Relaxed structures: Nb2S9

The amount of Te in Nb2S9 was varied, by putting it in place of one S atom (site 5 of 9) in cells of 44 and 22 atoms. In each cell the atoms and the lattice relaxed.

Nb2S9 (P-1), relaxed in rVV10:
{"group": "P-1", "cell": {"a": 7.845, "b": 7.867, "c": 8.158, "alpha": 97.69, "beta": 94.09, "gamma": 90.62}, "sites": [["Nb", "2i", 0.0925, 0.1008, 0.1372], ["Nb", "2i", 0.4132, 0.359, 0.395], ["S", "2i", 0.0109, 0.7939, 0.583], ["S", "2i", 0.0308, 0.1964, 0.856], ["S", "2i", 0.0904, 0.4132, 0.3082], ["S", "2i", 0.1804, 0.8086, 0.0023], ["S", "2i", 0.232, 0.0806, 0.432], ["S", "2i", 0.3496, 0.4599, 0.6959], ["S", "2i", 0.3977, 0.2093, 0.0894], ["S", "2i", 0.4244, 0.6692, 0.3338], ["S", "2i", 0.4379, 0.8966, 0.7389]]}

Nb2S9 (P-1), relaxed in r2SCAN+rVV10:
{"group": "P-1", "cell": {"a": 7.794, "b": 7.883, "c": 8.144, "alpha": 98.66, "beta": 94.34, "gamma": 91.08}, "sites": [["Nb", "2i", 0.0922, 0.1006, 0.1371], ["Nb", "2i", 0.4133, 0.3591, 0.3958], ["S", "2i", 0.0084, 0.7934, 0.5847], ["S", "2i", 0.032, 0.1929, 0.8593], ["S", "2i", 0.0915, 0.4102, 0.3104], ["S", "2i", 0.1783, 0.8114, 0.003], ["S", "2i", 0.2304, 0.0839, 0.4303], ["S", "2i", 0.3505, 0.4631, 0.6933], ["S", "2i", 0.3977, 0.2062, 0.0927], ["S", "2i", 0.4256, 0.6636, 0.3343], ["S", "2i", 0.4397, 0.8947, 0.7372]]}

Te substituting for S (site 5 of 9) in Nb2S9 (P-1), 2.78% Te, relaxed in r2SCAN+D3(BJ):
44
Lattice="-1.0747 6.6442 7.9666 7.2822 8.0956 0.4905 -7.3092 1.4399 -8.204" pbc="T T T"
Nb -6.739 2.409 -7.345
S -1.504 9.22 -6.267
S 0.225 8.117 -6.218
S -3.338 6.327 -5.279
Nb -4.472 4.124 -5.216
S -5.153 6.399 -4.362
S 0.319 11.482 -4.424
S -2.639 3.143 -3.813
S -0.869 6.144 -3.168
S -4.452 3.167 -2.884
Nb -3.357 5.398 -2.934
S -3.461 7.65 -1.698
S -0.15 4.984 -1.588
S -0.712 13.125 -1.451
S -0.768 9.474 -1.386
S 0.94 8.342 -1.276
S 4.294 7.629 -1.172
S -4.706 6.157 -0.998
S -2.06 4.701 -0.733
Nb -1.136 7.099 -0.74
S 3.102 6.095 -0.486
S -2.585 12.801 -0.536
S 1.498 3.36 0.819
S -4.243 10.041 0.789
Te 1.209 11.588 0.752
Nb 0.015 9.039 0.942
S 3.627 10.127 1.225
S -2.045 7.752 1.498
S -5.45 8.529 1.494
S -0.314 6.651 1.578
S -0.403 3.089 1.709
S -1.133 11.097 1.791
S 2.417 8.594 1.895
Nb 2.289 10.797 3.231
S 3.359 13.037 3.21
S -0.227 10.037 3.333
S 1.533 13.031 4.102
S 4.097 9.796 4.649
S -1.474 4.755 4.709
S 2.266 9.817 5.544
Nb 3.36 12.049 5.523
S -1.358 8.065 6.525
S 0.365 6.946 6.576
Nb 5.598 13.773 7.651

Te substituting for S (site 5 of 9) in Nb2S9 (P-1), 2.78% Te, relaxed in rVV10:
44
Lattice="-1.0477 6.7267 8.0502 7.3563 8.1288 0.5863 -7.4002 1.3665 -8.2509" pbc="T T T"
Nb -6.813 2.347 -7.381
S 0.207 8.054 -6.158
S -1.54 9.194 -6.207
S -3.364 6.306 -5.302
Nb -4.522 4.08 -5.222
S -5.207 6.397 -4.371
S 0.314 11.462 -4.333
S -2.661 3.098 -3.791
S -0.868 6.146 -3.149
Nb -3.385 5.393 -2.915
S -4.502 3.136 -2.848
S -3.474 7.693 -1.685
S -0.133 4.963 -1.543
S -0.699 13.131 -1.354
S -0.759 9.515 -1.333
S 0.971 8.352 -1.216
S 4.334 7.678 -1.118
S -4.749 6.184 -0.961
S -2.089 4.685 -0.683
Nb -1.14 7.105 -0.689
S 3.118 6.125 -0.409
S -2.612 12.81 -0.421
S 1.535 3.396 0.832
S -4.249 10.058 0.846
Te 1.23 11.663 0.832
Nb 0.03 9.067 1.028
S 3.698 10.14 1.336
S -2.064 7.774 1.577
S -5.478 8.526 1.57
S -0.414 3.127 1.727
S -0.311 6.643 1.662
S -1.147 11.137 1.894
S 2.445 8.598 2.019
Nb 2.329 10.844 3.346
S 3.417 13.112 3.303
S -0.212 10.06 3.457
S 1.563 13.12 4.211
S -1.47 4.832 4.735
S 4.159 9.845 4.796
S 2.299 9.883 5.704
Nb 3.416 12.14 5.661
S 0.418 7.015 6.64
S -1.324 8.17 6.587
Nb 5.686 13.878 7.81

Te substituting for S (site 5 of 9) in Nb2S9 (P-1), 2.78% Te, relaxed in r2SCAN+rVV10:
44
Lattice="-1.0879 6.6475 7.9813 7.2893 8.112 0.4698 -7.3083 1.4576 -8.221" pbc="T T T"
Nb -6.74 2.427 -7.361
S 0.233 8.151 -6.253
S -1.499 9.251 -6.304
S -3.338 6.35 -5.289
Nb -4.471 4.144 -5.232
S 0.325 11.52 -4.461
S -5.155 6.418 -4.372
S -2.638 3.159 -3.829
S -0.87 6.161 -3.182
S -4.452 3.179 -2.9
Nb -3.358 5.413 -2.945
S -3.465 7.668 -1.707
S -0.152 5 -1.599
S -0.717 13.159 -1.475
S -0.774 9.492 -1.4
S 0.937 8.362 -1.29
S 4.299 7.642 -1.191
S -4.708 6.169 -1.007
Nb -1.137 7.116 -0.751
S -2.066 4.717 -0.74
S -2.593 12.833 -0.555
S 3.111 6.103 -0.505
Te 1.209 11.612 0.737
S 1.498 3.36 0.82
S -4.253 10.067 0.787
Nb 0.012 9.062 0.929
S 3.626 10.152 1.21
S -2.048 7.771 1.488
S -5.46 8.553 1.489
S -0.314 6.672 1.569
S -0.409 3.093 1.708
S -1.138 11.12 1.78
S 2.416 8.615 1.88
Nb 2.287 10.819 3.218
S 3.358 13.061 3.205
S -0.231 10.058 3.323
S 1.529 13.052 4.096
S 4.095 9.814 4.634
S -1.485 4.759 4.72
S 2.261 9.83 5.528
Nb 3.355 12.065 5.516
S -1.375 8.067 6.539
S 0.351 6.951 6.59
Nb 5.592 13.789 7.645

Te substituting for S (site 5 of 9) in Nb2S9 (P-1), 5.56% Te, relaxed in r2SCAN+D3(BJ):
22
Lattice="-7.8834 -0.0619 -0.3431 0.5622 1.5222 -7.9648 0.4926 -8.0998 -0.0595" pbc="T T T"
Te -5.05 -3.158 -7.758
Nb -6.277 -5.684 -7.532
S -2.689 -4.554 -7.341
S -7.027 0.015 -6.846
S -3.849 -6.116 -6.645
S -0.906 1.119 -6.525
S 0.452 -3.575 -6.319
Nb -3.958 -3.925 -5.279
S -2.885 -1.685 -5.285
S -6.479 -4.683 -5.143
S -4.7 -1.704 -4.366
S -2.096 -4.914 -3.928
S -0.403 -1.892 -3.289
S -3.911 -4.956 -2.992
Nb -2.853 -2.697 -2.982
S -7.497 -3.142 -2.099
S -6.445 0.222 -1.753
S -2.973 -0.476 -1.698
S 0.203 -6.711 -1.53
S -4.175 -2.008 -1.004
S -1.484 -3.411 -0.836
Nb -0.604 -0.998 -0.831

Te substituting for S (site 5 of 9) in Nb2S9 (P-1), 5.56% Te, relaxed in rVV10:
22
Lattice="-7.9494 -0.0749 -0.3831 0.5304 1.4612 -7.9855 0.4859 -8.1109 -0.1223" pbc="T T T"
Te -5.125 -3.195 -7.869
Nb -6.367 -5.766 -7.639
S -2.714 -4.662 -7.409
S -7.139 -0.089 -6.892
S -3.929 -6.225 -6.703
S -0.967 1.072 -6.54
S 0.409 -3.624 -6.375
Nb -4.022 -3.986 -5.351
S -2.92 -1.725 -5.383
S -6.572 -4.764 -5.211
S -4.763 -1.717 -4.451
S -2.142 -4.981 -3.965
S -0.42 -1.898 -3.345
S -3.988 -4.997 -3.018
Nb -2.896 -2.716 -3.034
S -7.566 -3.194 -2.172
S -2.992 -0.446 -1.76
S -6.476 0.189 -1.8
S 0.216 -6.701 -1.612
S -4.231 -1.988 -1.04
S -1.53 -3.439 -0.855
Nb -0.616 -1.007 -0.852

Te substituting for S (site 5 of 9) in Nb2S9 (P-1), 5.56% Te, relaxed in r2SCAN+rVV10:
22
Lattice="-7.894 -0.0586 -0.3356 0.5711 1.5454 -7.997 0.4961 -8.1221 -0.0408" pbc="T T T"
Te -5.044 -3.15 -7.768
Nb -6.276 -5.677 -7.54
S -2.683 -4.548 -7.349
S -7.028 0.042 -6.868
S -3.847 -6.113 -6.654
S -0.899 1.145 -6.557
S 0.462 -3.568 -6.337
Nb -3.956 -3.92 -5.285
S -2.88 -1.681 -5.285
S -6.479 -4.673 -5.149
S -4.699 -1.7 -4.368
S -2.096 -4.915 -3.931
S -0.401 -1.898 -3.288
S -3.915 -4.956 -2.997
Nb -2.854 -2.698 -2.982
S -7.505 -3.145 -2.086
S -2.975 -0.476 -1.696
S -6.453 0.224 -1.746
S 0.207 -6.734 -1.515
S -4.178 -2.012 -1.001
S -1.488 -3.414 -0.832
Nb -0.604 -1 -0.831
